Relaxed point defects in Ba2BiInSe5 (Pnma)

Each is one defect in a periodic cell, named by the atoms that it adds and removes. Nearby atoms may have rearranged, and its site needn't be the most stable one. Unless it was free, the lattice is the bulk crystal's, which may come from another functional.

Se in place of one Ba atom (Ba15Bi8In8Se41, charge +1, atomic moments summing to 0.7 μB), loosely relaxed in r2SCAN+rVV10:
72
Lattice="0 9.1806 9.5163 0 9.1806 -9.5163 -12.876 9.1806 0" pbc="T T T"
Se -10.162 15.987 -8.413
Se -0.742 8.899 -7.859
In -7.669 16.034 -7.911
Se -7.189 14.034 -6.344
Ba -10.599 18.37 -5.999
Se -3.572 11.493 -5.923
Ba -10.545 13.87 -5.762
Se -0.137 11.554 -5.247
Bi -6.094 11.468 -4.978
Bi -6.737 16.068 -4.449
Se -12.701 16.097 -4.228
Se -9.077 20.702 -3.755
Ba -2.244 9.285 -3.585
Ba -2.271 13.715 -3.579
Se -9.28 16.111 -3.584
Se -8.96 11.637 -3.546
In -11.561 20.696 -3.214
Se -5.631 13.521 -3.062
Se -5.7 18.674 -3.15
Se -5.606 9.488 -3.033
Se -12.224 13.27 -1.964
Se -12.113 18.687 -1.661
In -5.206 11.527 -1.507
Se -11.993 22.619 -1.513
Ba -8.683 18.426 -1.267
Ba -8.612 23.029 -1.343
Se -2.848 6.873 -1.179
Ba -8.67 9.264 -1.151
Ba -8.737 13.79 -1.103
Se -2.823 16.01 -1.075
Se -2.655 11.491 -0.997
Bi -0.256 6.708 -0.493
Se -6.24 6.904 -0.458
Se -6.295 16.121 -0.462
Bi -0.291 16.01 -0.195
Bi -12.591 11.442 0.151
Bi -12.761 20.619 0.213
Se -6.762 20.716 0.483
Se -6.573 11.526 0.59
Se -10.219 16.273 1.045
Se -10.085 11.546 1.095
Ba -4.178 4.631 1.206
Ba -4.258 9.124 1.223
Ba -4.158 13.871 1.25
Ba -4.205 18.325 1.237
Se -0.888 8.738 1.372
Se -0.709 4.848 1.525
Se -10.173 20.235 1.49
In -7.719 16.207 1.618
Se -0.706 14.003 1.762
Se -11.162 18.609 2.851
In -1.239 6.838 3.122
Se -7.185 8.885 3.139
Se -7.219 14.146 3.118
In -1.245 16.082 3.221
Se -7.148 18.166 3.165
Ba -10.603 14.015 3.574
Se -3.739 6.879 3.691
Se -3.457 11.472 3.651
Se -3.732 16.089 3.751
Se -12.763 20.14 4.002
Bi -6.053 11.5 4.438
Bi -6.788 16.158 5.047
Se -12.776 16.025 5.231
Ba -2.306 9.125 6.026
Ba -2.404 13.776 5.988
Se -9.287 16.155 5.968
In -11.399 20.3 6.188
Se -5.702 13.497 6.371
Se -12.113 18.519 7.867
In -5.286 11.488 7.961
Se -2.796 11.459 8.508

Se in place of one Ba atom (Ba15Bi8In8Se41, charge -1, atomic moments summing to 0.7 μB), relaxed in r2SCAN+rVV10:
72
Lattice="0 9.1806 9.5163 0 9.1806 -9.5163 -12.876 9.1806 0" pbc="T T T"
Se -10.255 16.082 -8.376
Se -0.751 9.012 -7.96
In -7.757 16.043 -7.945
In -1.19 7.035 -6.383
Se -7.212 14.056 -6.396
Ba -10.639 18.402 -5.961
Se -3.652 11.483 -5.899
Ba -10.658 13.78 -5.721
Se -0.192 11.506 -5.191
Bi -6.218 11.494 -4.976
Bi -6.75 16.107 -4.521
Se -12.73 16.224 -4.266
Se -9.18 20.743 -3.709
Se -9.038 11.598 -3.561
Ba -2.36 13.671 -3.574
Se -9.274 16.172 -3.633
Ba -2.279 9.286 -3.51
Se -5.709 18.678 -3.19
Se -5.743 13.548 -3.093
In -11.673 20.7 -3.101
Se -5.689 9.535 -3.027
Se -12.116 13.556 -1.983
In -5.187 11.58 -1.523
Se -12.15 18.702 -1.533
Se -12.177 22.638 -1.489
Se -2.892 6.778 -1.265
Ba -8.781 13.823 -1.2
Se -2.842 16.113 -1.217
Ba -8.77 18.459 -1.169
Se -2.705 11.524 -0.994
Ba -8.822 22.796 -1.041
Ba -8.681 9.456 -0.947
Se -6.398 6.859 -0.546
Bi -0.302 6.712 -0.446
Se -6.278 16.151 -0.425
Bi -0.306 16.108 -0.322
Bi -12.541 11.625 -0.147
Bi -12.5 20.598 0.547
Se -6.592 20.652 0.479
Se -6.584 11.616 0.564
Se -10.21 16.042 0.832
Ba -4.182 9.106 1.145
Se -10.126 11.606 1.101
Ba -4.178 4.63 1.186
Ba -4.155 13.915 1.187
Ba -4.16 18.344 1.188
Se -9.959 20.674 1.269
Se -0.888 8.82 1.499
Se -0.767 4.812 1.575
In -7.796 16.155 1.595
Se -0.796 14.134 1.681
Se -7.187 8.914 3.045
In -1.208 6.894 3.092
Se -7.27 14.194 3.214
Se -7.131 18.103 3.171
Ba -10.717 13.863 3.439
Se -3.619 11.504 3.552
Se -3.713 6.858 3.702
Se -3.722 16.108 3.712
Se -0.17 11.406 4.162
Bi -6.161 11.519 4.431
Se -10.241 17.154 4.36
Bi -6.462 16.171 4.995
Se -12.828 15.904 5.303
In -11.177 19.497 5.442
Ba -2.282 9.271 5.874
Ba -2.202 13.687 5.87
Se -9.059 16.302 6.214
Se -5.721 13.484 6.366
Se -12.043 18.58 7.736
In -5.211 11.48 7.899
Se -2.721 11.464 8.443

Se in place of one Ba atom (Ba15Bi8In8Se41, charge -3, atomic moments summing to 0.6 μB), loosely relaxed in r2SCAN+rVV10:
72
Lattice="0 9.1806 9.5163 0 9.1806 -9.5163 -12.876 9.1806 0" pbc="T T T"
Se -10.215 16.091 -8.375
Se -0.719 9.027 -7.989
In -7.731 16.087 -7.892
Se -7.15 14.084 -6.365
Ba -10.645 18.426 -5.961
Se -3.661 11.46 -5.868
Ba -10.657 13.766 -5.714
Se -0.163 11.539 -5.164
Bi -6.28 11.414 -5.014
Bi -6.662 16.107 -4.482
Se -12.699 16.239 -4.327
Se -9.12 11.473 -3.663
Se -9.153 20.706 -3.675
Ba -2.382 13.713 -3.626
Se -9.21 16.145 -3.619
Ba -2.259 9.264 -3.517
Se -5.7 9.486 -3.054
Se -5.794 13.477 -3.123
Se -5.697 18.701 -3.1
In -11.656 20.724 -3.063
Se -12.092 13.611 -1.957
In -5.188 11.528 -1.543
Se -12.122 18.708 -1.53
Se -12.118 22.641 -1.442
Se -2.84 6.737 -1.289
Ba -8.756 13.721 -1.251
Se -2.863 16.134 -1.164
Ba -8.743 9.285 -1.138
Ba -8.741 18.447 -1.145
Se -2.706 11.549 -1.037
Ba -8.736 22.831 -1.02
Bi -0.276 6.735 -0.413
Se -6.238 6.866 -0.391
Se -6.227 16.104 -0.428
Bi -0.277 16.168 -0.419
Bi -12.491 11.667 -0.117
Se -6.611 11.551 0.524
Se -6.556 20.661 0.549
Bi -12.503 20.585 0.604
Se -10.115 15.972 0.682
Se -10.08 11.575 1.092
Ba -4.3 9.127 1.214
Ba -4.137 13.891 1.202
Ba -4.161 18.33 1.246
Ba -4.065 4.686 1.269
Se -9.95 20.655 1.306
Se -1.115 8.924 1.361
Se -0.755 14.17 1.611
In -7.751 16.115 1.586
Se -0.659 4.947 1.715
Se -7.197 8.94 3.14
In -1.219 16.215 3.089
In -0.918 7.156 3.181
Se -7.248 14.117 3.173
Se -7.227 18.048 3.192
Se -11.062 17.291 3.486
Se -3.645 11.506 3.584
Ba -10.608 14.023 3.644
Se -3.585 6.945 3.724
Se -3.705 16.109 3.727
Se -0.208 11.529 4.173
Bi -6.167 11.543 4.51
Bi -6.786 16.087 5.13
In -11.208 19.273 5.165
Se -0.015 6.714 5.565
Ba -2.295 9.288 5.928
Ba -2.164 13.71 5.855
Se -9.19 15.96 6.252
Se -5.633 13.506 6.411
Se -12.096 18.676 7.654
In -5.173 11.519 7.976
Se -2.688 11.495 8.501

Se in place of one In atom (Ba16Bi8In7Se41, charge +3), relaxed in r2SCAN+rVV10:
72
Lattice="0 9.1806 9.5163 0 9.1806 -9.5163 -12.876 9.1806 0" pbc="T T T"
Se -10.123 16.03 -8.528
In -7.624 16.081 -7.957
Se -0.67 8.812 -7.931
Se -7.158 14.059 -6.404
Ba -10.575 13.816 -5.957
Ba -10.588 18.196 -6.013
Se -3.461 11.474 -5.923
Bi -6.049 11.473 -5.043
Se -0.153 11.479 -5.007
Bi -6.749 16.055 -4.473
Se -12.728 16.064 -4.251
Se -9.17 11.477 -3.794
Se -9.257 20.658 -3.84
Se -9.287 16.076 -3.61
Ba -2.383 9.17 -3.536
Ba -2.385 13.78 -3.534
In -11.676 11.481 -3.23
Se -5.719 9.484 -3.112
Se -5.721 13.465 -3.114
Se -5.759 18.661 -3.083
Se -11.586 20.656 -3.144
Se -12.08 18.608 -1.758
Se -12.076 22.689 -1.761
Se -12.148 13.483 -1.646
In -5.207 11.477 -1.535
Ba -8.732 9.254 -1.204
Ba -8.734 13.699 -1.205
Se -2.856 6.887 -1.104
Se -2.854 16.067 -1.106
Ba -8.648 18.372 -1.149
Ba -8.646 22.937 -1.15
Se -2.697 11.475 -1.037
Se -6.231 6.896 -0.537
Se -6.238 16.052 -0.533
Bi -0.304 6.96 -0.333
Bi -0.302 16.002 -0.338
Bi -12.584 11.476 0.265
Bi -12.568 20.649 0.285
Se -6.622 11.476 0.527
Se -6.62 20.657 0.556
Se -10.13 16.102 0.994
Se -10.044 20.652 1.098
Ba -4.148 4.654 1.208
Ba -4.175 9.143 1.215
Se -10.077 11.476 1.197
Ba -4.173 13.81 1.213
Ba -4.151 18.294 1.206
Se -0.669 4.962 1.586
Se -0.724 8.935 1.598
Se -0.718 14.016 1.587
In -7.631 16.047 1.563
Se -7.2 8.904 3.135
Se -7.198 14.047 3.137
Se -7.162 18.073 3.112
In -1.25 6.928 3.195
In -1.248 16.018 3.188
Ba -10.588 13.937 3.507
Ba -10.576 18.316 3.567
Se -3.739 6.915 3.708
Se -3.636 11.476 3.674
Se -3.736 16.038 3.706
Se -0.241 11.478 4.219
Bi -6.162 11.473 4.537
Bi -6.749 16.08 5.042
Se -12.728 16.064 5.271
Se -9.285 16.057 5.91
Ba -2.299 9.239 5.992
Ba -2.301 13.713 5.992
Se -5.76 13.471 6.43
Se -12.145 18.655 7.867
In -5.211 11.478 7.996
Se -2.72 11.476 8.499

Se in place of one In atom (Ba16Bi8In7Se41, charge +1), relaxed in r2SCAN+rVV10:
72
Lattice="0 9.1806 9.5163 0 9.1806 -9.5163 -12.876 9.1806 0" pbc="T T T"
Se -10.157 16.035 -8.498
In -7.66 16.061 -7.94
Se -0.729 8.903 -7.844
Se -7.181 14.051 -6.388
Ba -10.598 13.809 -5.961
Ba -10.605 18.222 -5.979
Se -3.495 11.475 -5.901
Se -0.063 11.479 -5.083
Bi -6.06 11.475 -5.046
Bi -6.757 16.061 -4.47
Se -12.725 16.033 -4.267
Se -9.233 20.659 -3.836
Se -9.117 11.476 -3.737
Se -9.29 16.069 -3.596
Ba -2.322 9.176 -3.536
Ba -2.323 13.774 -3.537
In -11.617 11.479 -3.208
Se -11.572 20.659 -3.152
Se -5.688 9.468 -3.118
Se -5.687 13.483 -3.119
Se -5.74 18.662 -3.116
Se -12.156 18.557 -1.709
Se -12.154 22.746 -1.713
In -5.209 11.476 -1.561
Se -12.114 13.481 -1.646
Ba -8.715 9.248 -1.186
Ba -8.715 13.705 -1.185
Ba -8.699 18.39 -1.167
Ba -8.697 22.921 -1.166
Se -2.833 6.864 -1.132
Se -2.834 16.089 -1.134
Se -2.709 11.475 -1.049
Se -6.267 6.885 -0.508
Se -6.268 16.066 -0.506
Bi -0.288 6.892 -0.302
Bi -0.288 16.064 -0.306
Bi -12.588 20.648 0.218
Bi -12.569 11.476 0.26
Se -6.613 11.476 0.512
Se -6.599 20.656 0.521
Se -10.157 16.098 1.022
Se -10.059 20.654 1.084
Ba -4.148 4.649 1.204
Ba -4.169 9.118 1.189
Se -10.061 11.476 1.203
Ba -4.169 13.832 1.189
Ba -4.149 18.301 1.204
Se -0.738 8.904 1.612
Se -0.737 14.048 1.603
In -7.661 16.07 1.578
Se -0.731 4.866 1.679
Se -7.207 8.891 3.13
Se -7.206 14.06 3.132
Se -7.182 18.08 3.13
In -1.262 6.905 3.184
In -1.261 16.043 3.178
Ba -10.605 13.911 3.54
Se -3.601 11.476 3.607
Ba -10.598 18.324 3.561
Se -3.757 6.91 3.71
Se -3.755 16.041 3.71
Se -0.167 11.478 4.244
Bi -6.124 11.474 4.464
Bi -6.755 16.071 5.048
Se -12.725 16.098 5.255
Se -9.289 16.063 5.922
Ba -2.284 9.246 5.953
Ba -2.284 13.706 5.955
Se -5.739 13.469 6.399
Se -12.114 18.654 7.867
In -5.202 11.475 7.955
Se -2.709 11.475 8.481

Se in place of one In atom (Ba16Bi8In7Se41, charge +2, atomic moments summing to 0.7 μB), relaxed in r2SCAN+rVV10:
72
Lattice="0 9.1806 9.5163 0 9.1806 -9.5163 -12.876 9.1806 0" pbc="T T T"
Se -10.143 16.028 -8.513
Se -0.701 8.85 -7.89
In -7.644 16.068 -7.95
Se -7.172 14.054 -6.395
Ba -10.587 13.81 -5.957
Ba -10.593 18.2 -6.003
Se -3.478 11.475 -5.914
Se -0.102 11.479 -5.051
Bi -6.056 11.475 -5.043
Bi -6.758 16.058 -4.472
Se -12.73 16.051 -4.258
Se -9.138 11.477 -3.757
Se -9.254 20.657 -3.83
Se -9.293 16.073 -3.599
Ba -2.358 9.175 -3.533
Ba -2.36 13.775 -3.533
In -11.641 11.48 -3.216
Se -11.584 20.657 -3.155
Se -5.703 9.476 -3.114
Se -5.704 13.476 -3.115
Se -5.748 18.664 -3.104
Se -12.112 18.588 -1.737
Se -12.11 22.714 -1.739
Se -12.125 13.482 -1.644
In -5.205 11.477 -1.547
Ba -8.72 9.248 -1.19
Ba -8.72 13.706 -1.189
Ba -8.663 18.375 -1.153
Ba -8.662 22.935 -1.153
Se -2.842 6.876 -1.116
Se -2.842 16.077 -1.117
Se -2.698 11.475 -1.045
Se -6.247 6.891 -0.518
Se -6.25 16.059 -0.515
Bi -0.296 6.923 -0.316
Bi -0.294 16.034 -0.321
Bi -12.578 11.475 0.261
Bi -12.579 20.65 0.255
Se -6.619 11.477 0.517
Se -6.613 20.655 0.537
Se -10.147 16.105 1.007
Se -10.054 20.654 1.087
Ba -4.156 4.646 1.201
Ba -4.177 9.138 1.198
Se -10.071 11.476 1.202
Ba -4.176 13.814 1.198
Ba -4.156 18.304 1.201
Se -0.702 4.92 1.63
Se -0.733 8.923 1.602
Se -0.728 14.028 1.593
In -7.648 16.063 1.57
Se -7.201 8.894 3.128
Se -7.2 14.058 3.131
Se -7.174 18.079 3.122
In -1.258 6.922 3.188
In -1.256 16.025 3.183
Ba -10.592 13.932 3.516
Se -3.616 11.476 3.639
Ba -10.589 18.323 3.565
Se -3.748 6.911 3.707
Se -3.746 16.04 3.706
Se -0.196 11.478 4.233
Bi -6.14 11.474 4.491
Bi -6.757 16.075 5.047
Se -12.731 16.079 5.263
Se -9.292 16.06 5.919
Ba -2.289 9.25 5.979
Ba -2.289 13.702 5.979
Se -5.748 13.466 6.412
Se -12.124 18.653 7.869
In -5.206 11.475 7.977
Se -2.714 11.475 8.493

Ba in place of one Se atom (Ba17Bi8In8Se39, charge +2), loosely relaxed in r2SCAN+rVV10:
72
Lattice="0 9.1806 9.5163 0 9.1806 -9.5163 -12.876 9.1806 0" pbc="T T T"
Se -10.236 16.081 -8.401
In -7.749 16.147 -7.888
Se -0.776 9.045 -7.777
Se -7.234 14.175 -6.292
Ba -10.619 13.803 -5.967
Se -3.664 11.503 -5.923
Ba -10.614 18.375 -5.943
Bi -6.21 11.497 -5.074
Se -0.184 11.433 -5.042
Bi -6.657 16.194 -4.43
Se -12.806 16.186 -4.161
Se -9.164 11.492 -3.769
Ba -2.543 9.292 -3.743
Ba -2.254 13.809 -3.613
Se -9.202 16.188 -3.455
Se -9.268 20.497 -3.526
Se -5.711 13.496 -3.178
Se -5.807 9.495 -3.14
Se -5.524 18.767 -3.08
In -11.783 20.586 -2.855
Se -12.098 22.997 -1.753
Se -12.032 13.459 -1.698
In -5.207 11.514 -1.617
Ba -11.443 17.394 -1.515
Se -3.132 6.626 -1.181
Ba -8.729 9.264 -1.195
Ba -8.633 13.642 -1.201
Se -2.799 16.095 -1.159
Ba -8.731 22.964 -1.204
Se -2.699 11.443 -1.149
Ba -8.053 18.573 -1.089
Se -6.374 6.961 -0.46
Se -6.171 15.979 -0.473
Bi -0.773 6.195 -0.171
Bi -0.297 16.104 -0.199
Bi -12.574 20.82 -0.024
Bi -12.496 11.423 0.286
Se -6.579 11.495 0.482
Se -6.469 20.825 0.51
Se -10.056 20.515 0.904
Se -10.203 15.92 1.023
Ba -4.196 9.176 1.144
Ba -4.088 18.357 1.135
Se -0.709 8.795 1.221
Se -10.003 11.494 1.226
Ba -4.119 13.829 1.165
Ba -4.315 4.751 1.371
In -7.688 15.998 1.53
Se -0.735 14.112 1.739
Se -0.978 4.606 1.992
Se -7.233 18.098 2.974
In -1.239 7.053 3.081
Se -7.258 14.035 3.129
Se -7.207 8.962 3.184
In -1.278 16.16 3.189
Ba -10.602 18.309 3.441
Se -3.624 11.505 3.557
Se -3.726 7.08 3.718
Se -3.784 16.104 3.671
Ba -10.628 13.768 3.769
Se -0.159 11.436 4.181
Bi -6.132 11.545 4.487
Bi -6.8 16.125 4.962
Se -12.687 16.198 5.126
Ba -2.306 13.685 5.787
Se -9.301 16.112 5.896
Ba -2.204 9.277 5.975
In -11.654 20.573 6.27
Se -5.705 13.582 6.353
In -5.032 11.687 7.943
Se -12.083 18.613 7.887
Se -2.566 11.566 8.445

Ba in place of one Se atom (Ba17Bi8In8Se39, charge +4), loosely relaxed in r2SCAN+rVV10:
72
Lattice="0 9.1806 9.5163 0 9.1806 -9.5163 -12.876 9.1806 0" pbc="T T T"
Se -10.165 16.101 -8.491
In -7.678 16.087 -7.957
Se -0.767 8.681 -7.789
Se -7.172 14.102 -6.376
Ba -10.617 13.655 -6.043
Se -12.145 20.678 -5.996
Se -3.397 11.469 -5.904
Ba -10.916 17.685 -5.716
Bi -6.006 11.471 -5.193
Bi -6.75 16.039 -4.435
Se -12.849 15.716 -4.231
Se -9.117 11.475 -3.776
Ba -2.41 9.076 -3.58
Ba -2.385 13.858 -3.583
Se -9.295 15.99 -3.574
Se -8.883 20.665 -3.598
In -11.426 20.684 -3.506
Se -5.72 9.462 -3.218
Se -5.701 13.469 -3.21
In -11.565 11.482 -3.003
Se -5.587 18.645 -3.014
Se -12.184 18.654 -2.092
Se -12.181 22.683 -2.057
In -5.282 11.459 -1.668
Ba -8.623 9.152 -1.386
Ba -8.604 13.798 -1.385
In -5.345 20.657 -1.427
Se -11.965 13.352 -1.234
Ba -8.756 18.393 -1.187
Ba -8.762 22.934 -1.17
Se -2.858 6.845 -1.146
Se -2.83 11.462 -1.075
Se -2.842 16.093 -1.146
Se -6.272 6.889 -0.517
Se -6.257 16.061 -0.522
Bi -0.306 6.948 -0.344
Bi -0.299 16.004 -0.317
Bi -12.631 20.657 -0.105
Bi -0.268 2.286 0.395
Se -6.805 11.47 0.366
Se -6.634 20.653 0.679
Se -10.157 20.665 0.934
Se -10.168 16.111 0.971
Ba -4.182 9.138 1.131
Ba -4.188 13.799 1.118
Ba -4.176 4.722 1.252
Ba -4.178 18.22 1.252
Se -0.752 9.047 1.492
Se -0.75 13.895 1.506
In -7.685 16.058 1.538
Se -0.752 5.089 1.693
Ba -8.925 11.438 2.678
In -1.347 7.154 3.15
Se -7.242 14.059 3.14
Se -7.181 18.026 3.138
Se -7.169 8.884 3.166
In -1.366 15.779 3.162
Se -3.469 11.477 3.535
Ba -10.626 18.496 3.467
Se -3.808 6.999 3.731
Ba -10.86 14.471 3.716
Se -3.832 15.926 3.723
Se -0.138 11.483 4.464
Bi -5.869 11.478 4.608
Bi -6.777 16.075 5.069
Se -12.821 16.389 5.261
Se -9.312 16.135 5.949
Ba -2.289 9.314 6.014
Ba -2.321 13.618 6.014
Se -5.606 13.493 6.51
Se -12.004 18.764 8.25
Se -2.703 11.468 8.586

Ba in place of one Se atom (Ba17Bi8In8Se39, charge +3, atomic moments summing to 0.6 μB), relaxed in r2SCAN+rVV10:
72
Lattice="0 9.1806 9.5163 0 9.1806 -9.5163 -12.876 9.1806 0" pbc="T T T"
Se -10.186 16.109 -8.496
In -7.693 16.072 -7.977
Se -0.738 8.748 -7.812
Se -7.188 14.092 -6.394
Ba -10.625 13.675 -6.048
Se -3.418 11.474 -5.87
Se -12.353 20.663 -5.774
Ba -10.909 17.726 -5.696
Bi -6.023 11.474 -5.169
Bi -6.765 16.049 -4.452
Se -12.848 15.765 -4.224
Se -9.112 11.474 -3.796
Ba -2.367 9.113 -3.568
Ba -2.361 13.834 -3.568
Se -9.302 16.001 -3.574
Se -8.962 20.655 -3.65
In -11.493 20.665 -3.383
Se -5.713 9.459 -3.204
Se -5.709 13.485 -3.203
In -11.589 11.477 -3.121
Se -5.639 18.641 -3.04
Se -12.173 18.631 -1.951
Se -12.172 22.69 -1.941
In -5.286 11.471 -1.668
Se -11.995 13.432 -1.463
Ba -8.657 9.139 -1.401
Ba -8.65 13.807 -1.399
Ba -8.713 18.411 -1.188
Ba -8.713 22.902 -1.186
Se -2.864 6.864 -1.142
Se -2.834 11.472 -1.058
Se -2.86 16.084 -1.142
Se -6.27 6.901 -0.523
Se -6.266 16.048 -0.525
Bi -0.319 6.918 -0.317
Bi -0.318 16.034 -0.307
Bi -12.629 20.657 -0.003
Bi -12.51 11.466 0.414
Se -6.823 11.471 0.362
Se -6.613 20.655 0.597
Se -10.186 16.042 1.004
Se -10.132 20.658 0.97
Ba -4.185 13.823 1.15
Ba -4.135 4.671 1.224
Ba -4.186 9.124 1.155
Ba -4.136 18.277 1.223
Se -0.757 9.009 1.522
Se -0.756 13.94 1.527
In -7.695 16.061 1.533
Se -0.735 5.023 1.693
Ba -9.022 11.468 2.602
Se -7.258 8.888 3.142
Se -7.269 14.059 3.133
Se -7.189 18.037 3.12
In -1.34 7.089 3.153
In -1.342 15.856 3.159
Ba -10.628 18.46 3.466
Se -3.523 11.475 3.565
Se -3.813 6.964 3.715
Se -3.816 15.981 3.712
Ba -10.898 14.411 3.793
Se -0.165 11.477 4.354
Bi -5.956 11.474 4.603
Bi -6.768 16.077 5.058
Se -12.843 16.358 5.283
Se -9.304 16.123 5.94
Ba -2.302 9.317 6.037
Ba -2.308 13.628 6.039
Se -5.643 13.49 6.477
Se -12.004 18.691 8.042
In -5.173 11.475 8.065
Se -2.656 11.474 8.604

Ba in place of one In atom (Ba17Bi8In7Se40, charge -1), loosely relaxed in r2SCAN+rVV10:
72
Lattice="0 9.1806 9.5163 0 9.1806 -9.5163 -12.876 9.1806 0" pbc="T T T"
Se -10.182 16.076 -8.46
Se -0.862 8.888 -7.99
In -7.695 16.069 -7.945
Se -7.212 14.073 -6.375
Se -0.008 11.474 -6.135
Ba -10.514 18.34 -6.05
Se -3.583 11.478 -5.854
Ba -10.635 13.855 -5.87
Bi -6.16 11.476 -5.064
Bi -6.754 16.09 -4.468
Se -12.748 16.265 -4.247
Se -9.147 11.475 -3.705
Se -9.088 20.657 -3.724
Ba -2.509 9.112 -3.588
Ba -2.522 13.844 -3.592
Se -9.291 16.108 -3.601
Ba -12.126 20.675 -3.332
Se -5.784 9.487 -3.108
In -11.639 11.477 -3.092
Se -5.79 13.463 -3.105
Se -5.651 18.638 -3.099
Se -12.097 13.553 -1.656
In -5.111 11.474 -1.582
Se -11.978 18.53 -1.316
Se -11.957 22.788 -1.293
Se -2.899 6.904 -1.189
Ba -8.727 9.224 -1.224
Se -2.58 11.481 -1.205
Ba -8.728 13.728 -1.223
Se -2.903 16.05 -1.19
Ba -8.67 18.458 -1.193
Ba -8.658 22.852 -1.193
Se -6.267 6.898 -0.484
Se -6.271 16.059 -0.486
Bi -0.337 6.92 -0.32
Bi -0.341 16.032 -0.321
Bi -12.53 11.475 0.45
Bi -12.427 20.654 0.43
Se -6.492 11.476 0.501
Se -6.536 20.656 0.512
Se -9.896 11.475 1.002
Se -10.182 16.061 1.053
Ba -4.174 4.66 1.166
Ba -4.139 9.139 1.245
Ba -4.139 13.816 1.244
Ba -4.172 18.294 1.169
Se -9.911 20.648 1.333
Se -0.866 4.882 1.526
In -7.696 16.067 1.571
Se -0.787 8.839 1.734
Se -0.791 14.11 1.729
Se -7.128 8.899 3.106
Se -7.126 14.054 3.103
Se -7.215 18.061 3.143
In -1.263 6.78 3.187
In -1.263 16.167 3.182
Ba -10.511 13.788 3.461
Se -3.614 11.477 3.625
Se -3.786 6.877 3.717
Se -3.784 16.08 3.719
Ba -10.637 18.272 3.653
Se -0.138 11.476 4.305
Bi -6.22 11.477 4.551
Bi -6.751 16.043 5.046
Se -12.748 15.852 5.273
Ba -2.218 9.248 5.914
Ba -2.219 13.703 5.916
Se -9.287 16.019 5.916
Se -5.65 13.496 6.417
In -5.13 11.476 7.944
Se -12.096 18.578 7.857
Se -2.643 11.475 8.454

Bi in place of one Se atom (Ba16Bi9In8Se39, charge -1), loosely relaxed in r2SCAN+rVV10:
72
Lattice="0 9.1806 9.5163 0 9.1806 -9.5163 -12.876 9.1806 0" pbc="T T T"
Se -10.224 16.104 -8.436
Se -0.776 8.894 -7.89
In -7.734 16.09 -7.92
Se -7.203 14.072 -6.393
Ba -10.627 13.816 -5.964
Se -3.626 11.466 -5.913
Ba -10.634 18.325 -5.869
Se -0.167 11.546 -5.348
Bi -6.156 11.477 -5.033
Bi -6.733 16.062 -4.473
Se -12.746 15.989 -4.33
Se -9.144 11.505 -3.687
Se -9.12 20.755 -3.724
Ba -2.286 9.215 -3.636
Ba -2.243 13.705 -3.614
Se -9.246 16.087 -3.566
In -11.685 20.628 -3.219
Se -5.716 9.478 -3.116
In -11.645 11.489 -3.147
Se -5.679 13.49 -3.128
Se -5.647 18.674 -3.118
Bi -11.896 18.23 -1.798
Se -12.09 22.689 -1.677
In -5.163 11.486 -1.58
Se -12.124 13.504 -1.597
Se -2.974 6.854 -1.214
Ba -8.73 9.276 -1.165
Ba -8.728 13.741 -1.176
Se -2.85 16.05 -1.196
Ba -8.498 18.49 -1.16
Ba -8.736 22.913 -1.187
Se -2.673 11.45 -1.08
Se -6.332 6.912 -0.478
Se -6.256 16.046 -0.455
Bi -0.479 6.842 -0.267
Bi -0.316 16.02 -0.312
Bi -12.417 20.512 0.167
Bi -12.556 11.508 0.364
Se -6.59 11.497 0.488
Se -6.519 20.702 0.499
Se -10.204 16.059 1.078
Ba -4.18 4.675 1.223
Ba -4.196 9.131 1.194
Se -10.012 11.501 1.202
Ba -4.149 13.822 1.176
Ba -4.139 18.302 1.179
Se -9.928 20.668 1.214
Se -0.828 8.901 1.625
Se -0.764 14.016 1.586
In -7.719 16.056 1.59
Se -0.879 4.781 1.775
Se -7.21 8.908 3.145
Se -7.192 14.063 3.143
In -1.277 16.018 3.106
Se -7.193 18.082 3.115
In -1.259 6.895 3.187
Se -3.611 11.488 3.585
Ba -10.62 13.845 3.628
Ba -10.606 18.325 3.566
Se -3.764 6.922 3.731
Se -3.771 16.066 3.688
Se -0.156 11.471 4.277
Bi -6.155 11.5 4.484
Bi -6.751 16.088 5.045
Se -12.718 16.118 5.26
Ba -2.254 9.247 5.938
Ba -2.276 13.702 5.91
Se -9.282 16.111 5.935
Se -5.678 13.507 6.391
In -5.125 11.514 7.93
Se -12.114 18.674 7.93
Se -2.643 11.485 8.456
